Relaxed point defects in In2TeSe4 (I4/m)

Each is one defect in a periodic cell, named by the atoms that it adds and removes. Nearby atoms may have rearranged, and its site needn't be the most stable one. Unless it was free, the lattice is the bulk crystal's, which may come from another functional.

Ta in place of one Te atom (In16Se32TaTe7, charge +1, atomic moments summing to 1.4 μB), loosely relaxed in r2SCAN+rVV10:
56
Lattice="7.566 -7.566 6.9651 7.566 7.566 6.9651 -7.566 -7.566 6.9651" pbc="T T T"
Se 1.403 -2.367 3.545
Se 2.384 1.416 3.531
Te 3.821 3.714 3.521
In 3.845 -0.022 5.236
In -0.014 -3.826 5.258
Se 5.373 -6.317 6.82
Se 6.272 5.352 6.838
Te 0.018 0.014 6.939
Se -2.48 -6.142 7.005
Se 1.412 -5.096 7.042
Se 6.162 -2.453 7.011
Se -1.434 -2.429 6.969
Se 2.459 -1.427 6.966
Se 5.142 1.417 6.989
Te -0.019 -7.552 7.055
Te 7.604 -0.009 7.051
In -3.985 -7.561 8.63
In 7.552 -3.991 8.634
In 3.961 -7.587 8.671
In 3.773 -0.013 8.724
In 7.584 3.952 8.666
In -0.025 -3.692 8.76
Se -2.474 -8.916 10.334
Se 8.924 -2.486 10.335
Se 1.316 -9.859 10.438
Se 2.466 -6.213 10.373
Se -1.297 -5.288 10.435
Se 9.849 1.306 10.423
Se 6.224 2.455 10.373
Te 3.771 -11.303 10.464
Se 5.214 -8.955 10.519
Se 6.15 -5.185 10.506
Te 3.84 -3.748 10.486
Se 5.287 -1.31 10.451
Se 2.317 1.289 10.475
Te 11.297 3.758 10.469
Se 1.235 -2.249 10.576
In 0.007 -11.26 12.186
In 3.743 -7.551 12.221
In -0.005 -3.904 12.212
In 7.584 -3.721 12.202
In 3.851 0.002 12.18
In 11.2 0.012 12.216
Se 1.213 -13.022 13.753
Se 2.133 -1.262 13.764
Se 5.14 -6.124 13.93
Se 9.003 -5.112 13.922
Se 2.489 -8.983 14.017
Se 1.442 -5.112 13.996
Se 6.144 -2.445 13.969
Se 9.993 -1.42 14.006
In 3.896 -7.537 15.733
In 7.584 -3.83 15.698
Se 6.305 -5.277 17.483
Se 5.319 -8.792 17.581
Ta 7.477 -7.635 19.719

Ta in place of one Te atom (In16Se32TaTe7, charge +3), loosely relaxed in r2SCAN+rVV10:
56
Lattice="7.566 -7.566 6.9651 7.566 7.566 6.9651 -7.566 -7.566 6.9651" pbc="T T T"
Ta 0.003 0.004 1.605
Se 1.14 -2.14 3.289
Se 2.14 1.139 3.284
In -0.102 -3.65 5.165
In 3.645 -0.113 5.159
Se -2.46 -6.147 6.846
Se 1.38 -5.087 6.846
Se 6.151 -2.458 6.842
Se 5.084 1.382 6.828
Se -1.48 -2.407 6.981
Se 2.411 -1.485 6.984
Te 0.002 0.001 7.017
Se 5.482 -6.369 7.214
Se 6.373 5.482 7.215
In 3.863 -0.044 8.646
In -3.608 -7.551 8.673
In 3.615 -7.576 8.678
In -0.047 -3.855 8.654
In 7.55 -3.606 8.672
In 7.578 3.611 8.679
Se 5.428 -8.7 10.26
Se 6.429 -5.423 10.255
Se -2.24 -8.837 10.44
Se 2.241 -6.29 10.439
Te 3.658 -3.835 10.383
Se 1.441 -2.386 10.361
Se 8.84 -2.239 10.437
Se 2.393 1.442 10.352
Se 6.296 2.241 10.446
Te 3.842 3.659 10.373
Se 1.395 -10.077 10.529
Se 5.054 -1.39 10.542
Se 10.08 1.393 10.536
Se -1.389 -5.046 10.55
In 3.912 -7.456 12.127
In 7.684 -3.918 12.123
In 0.01 -11.578 12.232
In 0.008 -3.547 12.241
In 3.547 0.003 12.233
In 11.575 0.004 12.238
Se 2.483 -8.946 13.805
Te -0.001 -7.563 13.756
Se 1.421 -5.104 13.822
Se 6.181 -2.484 13.789
Se 10.027 -1.415 13.82
Te 7.566 0.001 13.758
Se 5.157 -6.085 13.943
Se 9.055 -5.155 13.946
Se 1.202 -13.037 14.183
Se 2.091 -1.196 14.18
In 3.712 -7.52 15.614
In 7.609 -3.705 15.605
Te 3.73 -11.215 17.348
Se 5.177 -9.001 17.33
Se 6.133 -5.173 17.321
Te 3.917 -3.727 17.342

Ta in place of one Te atom (In16Se32TaTe7, atomic moments summing to 1.9 μB), relaxed in r2SCAN+rVV10:
56
Lattice="7.566 -7.566 6.9651 7.566 7.566 6.9651 -7.566 -7.566 6.9651" pbc="T T T"
Se 1.332 -2.352 3.509
Se 2.324 1.337 3.503
In 0.002 -3.785 5.241
In 3.76 0.006 5.238
Te -0.015 -7.558 6.971
Se 5.264 -6.26 6.963
Se -2.485 -6.15 6.969
Se 1.428 -5.122 6.986
Se 6.133 -2.47 6.956
Se -1.446 -2.447 6.964
Se 2.43 -1.423 6.977
Te 7.548 -0.01 6.966
Se 5.113 1.438 6.967
Se 6.236 5.269 6.981
In -3.807 -7.566 8.726
In 3.792 -7.555 8.724
In -0.024 -3.781 8.71
In 7.524 -3.814 8.719
In 3.778 0.007 8.707
In 7.557 3.792 8.727
Te 3.78 -11.346 10.447
Te 11.316 -3.79 10.449
Se 8.876 -2.365 10.441
Se 1.312 -2.344 10.44
Se 2.339 1.351 10.428
Se 1.33 -9.923 10.451
Se -2.37 -8.903 10.465
Se 5.203 -8.903 10.479
Se 2.331 -6.229 10.452
Se -1.361 -5.208 10.454
Se 6.189 -5.215 10.481
Te 3.748 -3.78 10.456
Se 5.185 -1.341 10.458
Se 9.91 1.338 10.453
Se 6.22 2.356 10.466
In 0.002 -11.377 12.184
In 3.752 -7.571 12.199
In -0.023 -3.769 12.19
In 7.542 -3.775 12.199
In 3.737 0 12.187
In 11.344 -0.009 12.185
Se 1.291 -12.854 13.948
Se 2.421 -9.01 13.938
Te 7.543 -7.559 13.943
Se 5.092 -6.139 13.933
Se 1.398 -5.11 13.937
Se 8.973 -5.111 13.935
Se 6.111 -2.429 13.933
Se 10.01 -1.41 13.944
Se 2.275 -1.316 13.944
Ta 15.115 -0.014 13.938
In 3.76 -7.572 15.671
In 7.547 -3.767 15.67
Se 5.191 -8.917 17.4
Se 6.214 -5.212 17.395
Te 3.779 -3.782 17.403

Ta in place of one Te atom (In16Se32TaTe7, charge +2, atomic moments summing to 0.7 μB), loosely relaxed in r2SCAN+rVV10:
56
Lattice="7.566 -7.566 6.9651 7.566 7.566 6.9651 -7.566 -7.566 6.9651" pbc="T T T"
Ta 0.006 0.003 1.581
Se 1.161 -2.182 3.288
Se 2.183 1.16 3.282
In 3.644 -0.092 5.147
In -0.085 -3.648 5.152
Se -2.459 -6.144 6.848
Se 1.385 -5.087 6.838
Se 6.15 -2.459 6.846
Se 5.084 1.387 6.826
Te 0.002 -0.001 6.943
Se -1.468 -2.417 6.976
Se 2.421 -1.472 6.979
Se 5.437 -6.343 7.207
Se 6.348 5.438 7.205
In -0.039 -3.86 8.65
In 3.868 -0.036 8.645
In -3.601 -7.569 8.672
In 3.615 -7.561 8.678
In 7.567 -3.604 8.673
In 7.557 3.609 8.677
Se 5.386 -8.726 10.262
Se 6.406 -5.382 10.255
Te 3.663 -3.829 10.385
Se 1.423 -2.388 10.362
Se 2.392 1.423 10.356
Te 3.832 3.664 10.379
Se 1.381 -10.077 10.535
Se -2.235 -8.846 10.456
Se 2.239 -6.281 10.451
Se -1.375 -5.046 10.547
Se 8.851 -2.234 10.45
Se 5.053 -1.375 10.542
Se 10.083 1.379 10.539
Se 6.285 2.238 10.459
In 3.914 -7.473 12.115
In 7.664 -3.918 12.111
In 0.018 -11.588 12.249
In -0.004 -3.538 12.257
In 3.539 -0.008 12.25
In 11.589 0.015 12.255
Se 2.482 -8.949 13.8
Te -0.001 -7.562 13.785
Se 1.421 -5.104 13.824
Se 6.18 -2.484 13.79
Se 10.028 -1.415 13.821
Te 7.566 0 13.789
Se 5.15 -6.095 13.939
Se 9.04 -5.145 13.942
Se 1.225 -12.995 14.174
Se 2.136 -1.219 14.172
In 3.709 -7.526 15.612
In 7.603 -3.701 15.608
Se 5.177 -8.984 17.331
Se 6.147 -5.173 17.325
Te 3.91 -3.732 17.349
Te 3.736 -11.221 17.352

Ta in place of one Te atom (In16Se32TaTe7, charge -2, atomic moments summing to 1.9 μB), loosely relaxed in r2SCAN+rVV10:
56
Lattice="7.566 -7.566 6.9651 7.566 7.566 6.9651 -7.566 -7.566 6.9651" pbc="T T T"
Se 1.25 -2.37 3.525
Se 2.342 1.396 3.527
In 3.762 0.007 5.225
In -0.111 -3.787 5.263
Se 5.297 -5.733 6.492
Se -2.502 -6.219 6.893
Se 1.463 -5.084 6.945
Se 6.151 5.231 6.928
Te 0.147 -7.542 6.957
Se 6.123 -2.345 6.992
Se 2.437 -1.439 6.964
Te 7.543 0.031 7.001
Se 5.082 1.427 6.999
Se -1.404 -2.471 7.123
Ta 7.171 -7.458 7.206
In 4.711 -7.67 8.724
In -3.873 -7.502 8.683
In 7.594 -3.728 8.657
In 3.79 -0.063 8.744
In 7.442 3.775 8.725
In 0.063 -3.858 8.77
Se 2.661 -6.372 10.165
Se -2.433 -8.891 10.403
Se 6.314 -5.215 10.421
Te 3.856 -3.901 10.443
Se 8.944 -2.321 10.422
Se 2.172 1.186 10.368
Se 9.863 1.346 10.394
Se -1.312 -5.242 10.507
Te -3.734 -3.736 10.471
Se 1.411 -2.421 10.471
Se 6.17 2.28 10.499
Te 3.645 -11.482 10.582
Se 1.263 -10.013 10.594
Se 5.165 -1.323 10.563
Se 5.205 -9.269 10.885
In -0.31 -11.58 12.17
In 3.664 -7.641 12.174
In 0.04 -3.767 12.243
In 7.623 -3.754 12.164
In 3.536 -0.06 12.227
In 11.372 0.137 12.214
Se 5.085 -6.185 13.845
Se 1.221 -12.865 13.921
Te 7.545 -7.58 13.933
Se 9.024 -5.11 13.899
Se 6.191 -2.383 13.863
Se 2.377 -9.005 13.994
Se 1.465 -5.078 13.997
Se 10.171 -1.246 14.047
Se 1.997 -1.193 14.062
In 7.637 -3.68 15.604
In 3.785 -7.542 15.666
Se 6.145 -5.188 17.07
Te 3.684 -3.773 17.289
Se 5.212 -8.862 17.42

C in place of one Se atom (CIn16Se31Te8, charge -2), loosely relaxed in r2SCAN+rVV10:
56
Lattice="7.566 -7.566 6.9651 7.566 7.566 6.9651 -7.566 -7.566 6.9651" pbc="T T T"
Se 1.38 -2.399 3.464
Se 2.411 1.352 3.566
In -0.028 -3.737 5.209
In 3.807 -0.065 5.24
Te -0.955 -7.573 6.973
Te -7.172 -7.325 6.962
Se 5.168 -6.065 6.963
Se 1.036 -5.311 6.965
Se -4.282 -5.203 6.968
Se 6.384 -2.615 6.965
Se -1.421 -2.363 6.96
Se 2.434 -1.477 6.965
Se 5.193 1.301 6.97
Se 6.137 4.998 6.955
In 3.846 -7.59 8.628
In -3.544 -7.295 8.642
In 7.907 -4.082 8.622
In -0.03 -3.734 8.717
In 3.812 -0.077 8.695
In 7.59 3.757 8.659
Se 5.271 -8.904 10.414
Se 2.415 -6.26 10.414
Se 6.302 -5.229 10.436
Te 3.851 -3.806 10.39
Se 8.918 -2.371 10.404
Se 5.209 -1.359 10.441
Se 2.41 1.346 10.361
Se 6.218 2.355 10.441
Te -3.717 -11.358 10.487
Se 1.349 -9.94 10.491
Se -2.354 -8.919 10.466
Se -1.344 -5.209 10.453
Se 1.384 -2.404 10.461
Se 9.98 1.313 10.469
Te 11.365 -3.757 10.566
In 3.836 -7.583 12.155
In 0.04 -3.818 12.234
In 7.57 -3.734 12.166
In 0.34 -11.649 12.278
In 11.397 -0.016 12.265
In 4.023 0.272 12.26
C 1.34 -12.832 13.933
Se 2.546 -9.036 13.934
Te 0.072 -7.731 13.937
Te 7.612 -7.486 13.932
Se 5.143 -6.132 13.922
Se 1.507 -5.161 13.937
Se 9.017 -5.034 13.934
Se 5.89 -2.664 13.93
Se 10.041 -1.42 13.932
Se 2.624 -1.293 13.935
In 3.847 -7.574 15.702
In 7.561 -3.739 15.698
Te 11.358 -3.768 17.286
Se 6.296 -5.227 17.434
Se 5.272 -8.895 17.452

C in place of one Se atom (CIn16Se31Te8), loosely relaxed in r2SCAN+rVV10:
56
Lattice="7.566 -7.566 6.9651 7.566 7.566 6.9651 -7.566 -7.566 6.9651" pbc="T T T"
Se 1.336 -2.39 3.399
Te 3.796 3.775 3.522
Se 2.25 1.392 3.739
In 0.076 -3.792 5.204
In 3.861 -0.077 5.229
Se 5.181 -6.007 6.962
Se -4.358 -5.409 6.964
Se 1.56 -5.063 6.969
Se 6.367 -2.598 6.96
Se -1.363 -2.497 6.963
Se 2.49 -1.477 6.969
Te 0.06 0.013 6.964
Se 5.225 1.294 6.963
Se 5.947 4.972 6.965
In 7.884 -4.053 8.621
In 3.988 -7.486 8.743
In 0.067 -3.793 8.729
In 3.873 -0.08 8.705
In 7.461 3.74 8.666
In -4.196 -7.469 8.753
Se -2.431 -8.792 10.236
Se 2.25 1.387 10.184
Te -3.734 -11.304 10.412
Se 2.442 -6.22 10.431
Se -1.316 -5.272 10.394
Se 6.261 -5.181 10.438
Se 8.946 -2.38 10.397
Te 3.794 3.77 10.4
Se 1.381 -9.947 10.497
Se 5.271 -8.941 10.473
Te 3.832 -3.746 10.492
Se 1.339 -2.399 10.533
Se 10.009 1.347 10.454
Se 6.251 2.296 10.508
Se 5.133 -1.224 10.67
In 3.357 0.093 12.144
In 11.544 0.082 12.149
In 3.831 -7.574 12.191
In -0.101 -3.831 12.236
In 7.613 -3.782 12.161
In 0.321 -11.623 12.271
Te 0.166 -14.881 13.93
C 1.238 -12.87 13.932
Se 2.557 -9.062 13.93
Te 0.083 -7.718 13.938
Se 5.172 -6.136 13.922
Se 1.411 -5.138 13.936
Se 9.02 -5.115 13.935
Se 6.282 -2.37 13.925
Se 2.4 -1.522 13.938
Se 10.055 -1.308 13.93
Te 7.832 -0.002 13.926
In 3.843 -7.57 15.663
In 7.606 -3.774 15.697
Se 5.275 -8.935 17.392
Se 6.258 -5.178 17.418

C in place of one Se atom (CIn16Se31Te8, charge +2), loosely relaxed in r2SCAN+rVV10:
56
Lattice="7.566 -7.566 6.9651 7.566 7.566 6.9651 -7.566 -7.566 6.9651" pbc="T T T"
Se 1.368 -2.37 3.428
Te 3.811 3.759 3.54
Se 2.254 1.366 3.708
In 0.092 -3.784 5.211
In 3.892 -0.026 5.237
Se -4.542 -5.544 6.929
Se 6.354 -2.595 6.909
Se -1.349 -2.466 6.948
Se 6.164 5.214 6.932
Se 5.212 -6.087 6.972
Se 1.605 -5.045 6.967
Se 2.554 -1.435 6.982
Te 0.102 0.03 6.973
Se 5.264 1.393 6.95
Te 7.622 -7.38 7.436
In 7.722 -4.046 8.623
In 0.079 -3.771 8.697
In 3.926 0 8.692
In 7.533 3.739 8.701
In -4.08 -7.504 8.793
In 3.866 -7.501 8.763
Se 2.24 1.427 10.155
Se -2.349 -8.784 10.271
Se 8.959 -2.428 10.314
Se 5.258 -8.922 10.448
Se -1.276 -5.247 10.401
Se 10.025 1.361 10.444
Te 3.814 3.784 10.393
Se 2.416 -6.192 10.464
Se 6.227 -5.197 10.483
Te 3.838 -3.743 10.499
Se 1.363 -2.345 10.507
Se 6.269 2.314 10.487
Se 1.367 -9.992 10.556
Se 5.122 -1.202 10.693
In 3.152 -0.104 12.027
In 11.515 0.023 12.112
In 0.22 -11.704 12.243
In 3.857 -7.55 12.196
In 0.001 -3.83 12.188
In 7.638 -3.768 12.153
C 1.101 -13.034 13.913
Se 2.557 -9.042 13.918
Te 0.114 -7.704 13.93
Se 5.209 -6.117 13.91
Se 1.423 -5.15 13.934
Se 9.041 -5.089 13.925
Se 6.299 -2.344 13.902
Se 10.04 -1.322 13.913
Te 7.835 0.015 13.898
Se 2.259 -1.527 14.038
In 3.861 -7.545 15.634
In 7.616 -3.751 15.684
Se 5.266 -8.958 17.347
Te 3.861 -3.746 17.34
Se 6.238 -5.224 17.36

C in place of one Se atom (CIn16Se31Te8, charge -1, atomic moments summing to 0.6 μB), loosely relaxed in r2SCAN+rVV10:
56
Lattice="7.566 -7.566 6.9651 7.566 7.566 6.9651 -7.566 -7.566 6.9651" pbc="T T T"
Se 1.388 -2.398 3.467
Se 2.46 1.344 3.515
Te 3.824 3.819 3.597
In -0.021 -3.73 5.218
In 3.811 -0.081 5.234
Te -7.131 -7.304 6.861
Se -4.34 -5.109 6.938
Te -0.916 -7.535 6.989
Se 5.185 -6.079 6.975
Se 1.05 -5.306 6.975
Se 6.35 -2.604 6.982
Se -1.427 -2.37 6.967
Se 2.428 -1.479 6.961
Se 5.182 1.306 6.965
Se 6.188 5.028 6.973
In 3.851 -7.608 8.641
In 7.835 -4.08 8.625
In -3.436 -7.268 8.657
In -0.025 -3.722 8.723
In 3.815 -0.092 8.69
In 7.611 3.739 8.671
Te 3.816 3.79 10.329
Se 5.272 -8.914 10.437
Se 2.417 -6.263 10.411
Te 3.847 -3.812 10.42
Se 8.933 -2.401 10.372
Se 5.235 -1.377 10.429
Se 2.442 1.329 10.389
Te -3.732 -11.372 10.474
Se 1.368 -9.986 10.531
Se -2.333 -8.95 10.477
Se -1.331 -5.211 10.453
Se 6.304 -5.243 10.453
Se 1.399 -2.401 10.468
Se 9.977 1.303 10.483
Se 6.234 2.341 10.456
In 3.829 -7.576 12.167
In 0.053 -3.822 12.236
In 7.583 -3.729 12.169
In 4.117 0.302 12.234
In 0.24 -11.634 12.282
In 11.401 -0.025 12.269
C 1.328 -12.854 13.931
Se 2.535 -9.024 13.942
Te 0.068 -7.713 13.936
Te 7.605 -7.485 13.941
Se 5.142 -6.127 13.927
Se 1.51 -5.18 13.937
Se 9.027 -5.045 13.928
Se 5.91 -2.643 13.933
Se 10.041 -1.426 13.936
Se 2.645 -1.213 13.927
In 3.846 -7.571 15.704
In 7.577 -3.742 15.694
Se 6.294 -5.24 17.416
Se 5.282 -8.891 17.454

C in place of one Se atom (CIn16Se31Te8, charge +1, atomic moments summing to 0.6 μB), loosely relaxed in r2SCAN+rVV10:
56
Lattice="7.566 -7.566 6.9651 7.566 7.566 6.9651 -7.566 -7.566 6.9651" pbc="T T T"
Se 1.33 -2.388 3.401
Te 3.81 3.785 3.523
Se 2.256 1.391 3.722
In 0.078 -3.788 5.217
In 3.856 -0.07 5.236
Te 0.252 -7.548 6.968
Se 5.178 -6.029 6.965
Se -4.42 -5.391 6.961
Se 1.575 -5.061 6.972
Se 6.346 -2.603 6.983
Se -1.368 -2.503 6.974
Se 2.49 -1.482 6.966
Te 0.053 0.01 6.965
Se 5.222 1.309 6.969
Se 6.009 5.026 6.99
In 7.818 -4.071 8.638
In 0.077 -3.793 8.733
In 3.866 -0.084 8.699
In 7.479 3.708 8.685
In -4.173 -7.482 8.777
In 3.963 -7.512 8.755
Se -2.421 -8.793 10.241
Se 2.254 1.363 10.209
Se 2.436 -6.224 10.435
Se -1.314 -5.271 10.4
Se 8.94 -2.402 10.375
Se 9.993 1.357 10.445
Te 3.805 3.755 10.418
Se 1.388 -9.983 10.532
Se 5.258 -8.953 10.485
Se 6.251 -5.21 10.464
Te 3.827 -3.759 10.518
Se 1.346 -2.397 10.541
Se 6.256 2.284 10.523
Se 5.168 -1.239 10.648
In 3.461 0.114 12.127
In 11.495 0.076 12.15
In 3.825 -7.577 12.204
In -0.091 -3.843 12.236
In 7.614 -3.776 12.17
In 0.224 -11.619 12.266
C 1.195 -12.936 13.936
Se 2.546 -9.061 13.94
Te 0.083 -7.712 13.925
Se 5.17 -6.14 13.929
Se 1.412 -5.158 13.94
Se 9.017 -5.116 13.939
Se 6.279 -2.361 13.931
Se 2.348 -1.462 13.908
Se 10.026 -1.31 13.938
In 3.839 -7.573 15.667
In 7.607 -3.773 15.697
Se 5.268 -8.931 17.411
Se 6.236 -5.194 17.399
Te 3.812 -3.743 17.357
Te 7.722 -7.323 20.644

Ti in place of one Te atom (In16Se32Te7Ti, charge -2, atomic moments summing to 1.5 μB), relaxed in r2SCAN+rVV10:
56
Lattice="7.566 -7.566 6.9651 7.566 7.566 6.9651 -7.566 -7.566 6.9651" pbc="T T T"
Te -3.781 -3.786 3.525
Te 3.783 -3.783 3.508
Se 1.358 -2.332 3.538
Se 2.329 1.356 3.523
Te 3.786 3.785 3.519
In 0.01 -3.788 5.23
In 3.779 0.003 5.22
Se 5.3 -6.233 6.914
Se -2.447 -6.13 6.942
Se 6.133 -2.443 6.931
Se 5.133 1.449 6.935
Se 6.243 5.302 6.905
Se 1.445 -5.129 6.959
Se -1.43 -2.445 6.951
Se 2.447 -1.429 6.951
In -3.821 -7.568 8.698
In 3.852 -7.56 8.703
In -0.009 -3.793 8.716
In 7.552 -3.832 8.696
In 3.812 -0.002 8.703
In 7.543 3.837 8.708
Se 1.349 -2.331 10.439
Se 2.345 1.336 10.43
Se 1.348 -9.904 10.455
Se -2.35 -8.908 10.471
Se 5.236 -8.924 10.515
Se 2.355 -6.221 10.459
Se -1.339 -5.222 10.486
Se 6.213 -5.242 10.51
Te 3.788 -3.785 10.476
Se 8.916 -2.348 10.453
Se 5.226 -1.346 10.476
Se 9.911 1.342 10.462
Se 6.22 2.344 10.484
In 0.012 -11.365 12.186
In 3.764 -7.566 12.191
In 0.027 -3.759 12.199
In 7.581 -3.771 12.182
In 3.756 -0.002 12.193
In 11.36 0.001 12.198
Se 1.327 -12.858 13.888
Se 2.431 -9.009 13.917
Te 0 -7.562 13.895
Te 7.566 -7.561 13.908
Se 5.118 -6.131 13.907
Se 1.436 -5.114 13.937
Se 9 -5.112 13.918
Se 6.121 -2.429 13.893
Se 10.014 -1.43 13.929
Se 2.267 -1.325 13.893
Te 7.567 0.004 13.901
In 3.788 -7.569 15.674
In 7.555 -3.762 15.665
Se 5.234 -8.902 17.424
Se 6.228 -5.224 17.407
Ti 7.567 -7.56 20.78

Ti in place of one Te atom (In16Se32Te7Ti, atomic moments summing to 1.6 μB), relaxed in r2SCAN+rVV10:
56
Lattice="7.566 -7.566 6.9651 7.566 7.566 6.9651 -7.566 -7.566 6.9651" pbc="T T T"
Se 1.344 -2.353 3.496
Se 2.354 1.344 3.49
In 0.004 -3.791 5.225
In 3.784 0 5.222
Se 6.238 5.263 6.946
Se 5.261 -6.227 6.96
Se -2.453 -6.142 6.96
Se 1.434 -5.122 6.971
Se 6.144 -2.452 6.953
Se -1.428 -2.448 6.958
Se 2.449 -1.428 6.964
Te 0.001 0 6.966
Se 5.124 1.433 6.961
In -3.805 -7.564 8.693
In 3.819 -7.563 8.697
In -0.009 -3.787 8.703
In 7.564 -3.798 8.696
In 3.797 -0.006 8.702
In 7.559 3.819 8.694
Se -2.366 -8.897 10.431
Se 2.365 -6.23 10.423
Te 3.785 -3.782 10.447
Te 11.35 -3.78 10.448
Se 1.344 -2.353 10.43
Se 8.903 -2.358 10.431
Se 2.359 1.344 10.427
Se 6.234 2.368 10.429
Te 3.786 3.784 10.44
Se 1.336 -9.932 10.463
Se 5.214 -8.907 10.468
Se -1.336 -5.205 10.46
Se 6.226 -5.208 10.462
Se 5.205 -1.332 10.468
Se 9.934 1.335 10.463
In 0.01 -11.377 12.2
In 3.771 -7.559 12.19
In 0.004 -3.764 12.194
In 7.579 -3.774 12.19
In 3.755 0.002 12.197
In 11.374 0.001 12.199
Se 1.338 -12.82 13.945
Se 2.443 -8.995 13.932
Te 0.001 -7.563 13.927
Se 5.119 -6.136 13.926
Se 1.422 -5.107 13.94
Se 8.996 -5.117 13.933
Se 6.138 -2.441 13.925
Se 10.025 -1.42 13.937
Se 2.31 -1.335 13.93
Ti 0.005 0.005 13.922
Te 7.57 0.001 13.926
In 3.782 -7.56 15.669
In 7.566 -3.776 15.668
Se 5.214 -8.906 17.4
Se 6.227 -5.209 17.401
Te 3.784 -3.781 17.405

Ti in place of one Te atom (In16Se32Te7Ti, charge +2), relaxed in r2SCAN+rVV10:
56
Lattice="7.566 -7.566 6.9651 7.566 7.566 6.9651 -7.566 -7.566 6.9651" pbc="T T T"
Ti 0.078 -0.145 1.007
Se 1.229 -2.203 3.312
Se 2.264 1.277 3.4
In -0.032 -3.654 5.165
In 3.717 -0.016 5.19
Se -2.484 -6.124 6.89
Se 1.419 -5.063 6.875
Se 6.166 -2.505 6.916
Se 5.121 1.417 6.897
Se -1.451 -2.405 6.955
Se 2.43 -1.435 6.955
Se 6.363 5.4 7.037
Se 5.51 -6.406 7.115
In 3.732 -7.593 8.714
In -3.697 -7.522 8.695
In -0.014 -3.793 8.658
In 7.522 -3.773 8.727
In 3.822 -0.013 8.663
In 7.585 3.665 8.674
Se -2.31 -8.862 10.429
Se 5.277 -8.866 10.405
Se 2.322 -6.256 10.43
Te 3.745 -3.811 10.419
Se 1.391 -2.347 10.376
Se 8.871 -2.323 10.415
Se 2.356 1.398 10.369
Se 6.268 2.321 10.441
Te 3.811 3.742 10.408
Se 1.354 -10.025 10.541
Se 6.249 -5.256 10.465
Se -1.355 -5.133 10.47
Se 5.134 -1.348 10.496
Se 10.024 1.364 10.514
In -0.004 -11.543 12.222
In 3.827 -7.544 12.174
In 7.586 -3.786 12.19
In 0.043 -3.687 12.157
In 3.658 0.033 12.171
In 11.513 -0.005 12.211
Te 0.003 -7.606 13.84
Te 7.572 0.056 13.824
Se 2.453 -9.006 13.888
Se 5.113 -6.119 13.941
Se 1.421 -5.128 13.853
Se 6.136 -2.403 13.896
Se 10.023 -1.378 13.874
Te 7.558 -7.531 13.966
Se 8.999 -5.091 13.951
Se 2.184 -1.268 14.015
Se 1.223 -13.068 14.077
In 3.743 -7.565 15.652
In 7.561 -3.71 15.656
Te 3.823 -3.722 17.332
Te 3.737 -11.306 17.358
Se 5.195 -8.98 17.36
Se 6.122 -5.174 17.353

Ti in place of one Te atom (In16Se32Te7Ti, charge -1, atomic moments summing to 2.2 μB), relaxed in r2SCAN+rVV10:
56
Lattice="7.566 -7.566 6.9651 7.566 7.566 6.9651 -7.566 -7.566 6.9651" pbc="T T T"
Se 1.342 -2.351 3.5
Se 2.343 1.343 3.491
In 0.001 -3.801 5.216
In 3.792 -0.001 5.207
Se 5.288 -6.244 6.926
Se -1.427 -2.45 6.95
Te 0.001 0.002 6.948
Se 5.129 1.434 6.946
Se 6.245 5.283 6.923
Se -2.453 -6.139 6.958
Se 1.434 -5.126 6.964
Se 6.141 -2.454 6.953
Se 2.451 -1.426 6.951
Te 7.568 -0.001 6.968
In -3.834 -7.576 8.681
In 3.849 -7.554 8.687
In -0.004 -3.78 8.7
In 7.566 -3.845 8.68
In 3.793 0.001 8.69
In 7.544 3.838 8.688
Se 1.331 -9.911 10.428
Se -2.366 -8.911 10.427
Se 2.367 -6.219 10.42
Se -1.328 -5.217 10.443
Te -3.773 -3.79 10.441
Te 3.791 -3.776 10.438
Se 8.913 -2.367 10.412
Se 1.347 -2.337 10.414
Se 5.22 -1.331 10.438
Se 2.347 1.343 10.406
Se 9.913 1.329 10.429
Se 6.22 2.362 10.434
Se 5.221 -8.909 10.474
Se 6.224 -5.229 10.467
In 0.004 -11.365 12.178
In 3.761 -7.56 12.178
In 0.023 -3.767 12.184
In 7.58 -3.767 12.169
In 3.762 0.004 12.179
In 11.353 -0.01 12.185
Se 1.322 -12.856 13.901
Se 2.441 -9.001 13.923
Se 5.116 -6.138 13.914
Se 1.427 -5.114 13.946
Se 8.993 -5.113 13.917
Se 6.132 -2.439 13.905
Se 10.017 -1.427 13.943
Se 2.277 -1.324 13.899
Ti -0.004 -0.003 13.878
Te 7.566 0.001 13.923
In 3.794 -7.572 15.662
In 7.556 -3.776 15.654
Se 5.226 -8.909 17.392
Se 6.224 -5.217 17.379
Te 3.776 -3.792 17.397
Te 11.342 -3.777 17.403

Ti in place of one Te atom (In16Se32Te7Ti, charge +1, atomic moments summing to 0.9 μB), relaxed in r2SCAN+rVV10:
56
Lattice="7.566 -7.566 6.9651 7.566 7.566 6.9651 -7.566 -7.566 6.9651" pbc="T T T"
Ti 0.017 -0.045 0.467
Se 1.325 -2.334 3.45
Se 2.358 1.34 3.47
In 0.01 -3.748 5.209
In 3.776 0.002 5.218
Te 0.008 -7.536 6.939
Se -2.469 -6.129 6.928
Se 1.444 -5.109 6.945
Se 6.145 -2.483 6.945
Se -1.434 -2.434 6.949
Se 5.358 -6.303 6.993
Se 2.438 -1.424 6.954
Se 5.128 1.434 6.951
Se 6.288 5.314 6.979
In 3.78 -7.593 8.713
In -3.747 -7.533 8.707
In -0.001 -3.781 8.679
In 7.541 -3.793 8.714
In 3.789 -0.002 8.684
In 7.583 3.738 8.709
Se -2.339 -8.883 10.432
Se 2.348 -6.238 10.415
Te 3.767 -3.773 10.425
Se 1.357 -2.335 10.404
Se 8.891 -2.35 10.414
Se 2.327 1.349 10.403
Se 6.246 2.343 10.446
Te 3.772 3.754 10.431
Se 1.339 -9.972 10.5
Se 5.207 -8.915 10.459
Se -1.334 -5.166 10.469
Se 6.224 -5.215 10.467
Se 5.17 -1.334 10.479
Se 9.968 1.347 10.486
In -0.023 -11.441 12.194
In 3.765 -7.567 12.183
In 7.567 -3.764 12.187
In 0.041 -3.731 12.174
In 3.715 0.03 12.178
In 11.427 -0.02 12.184
Se 2.437 -9.008 13.927
Te -0.006 -7.587 13.914
Te 7.552 -7.547 13.926
Se 5.105 -6.137 13.918
Se 1.422 -5.118 13.905
Se 8.988 -5.105 13.928
Se 6.13 -2.417 13.917
Se 10.029 -1.404 13.905
Se 1.282 -12.926 13.959
Se 2.251 -1.294 13.958
In 3.769 -7.564 15.66
In 7.566 -3.748 15.653
Te 3.792 -11.323 17.394
Se 5.233 -8.921 17.372
Se 6.196 -5.213 17.365
Te 3.816 -3.778 17.383
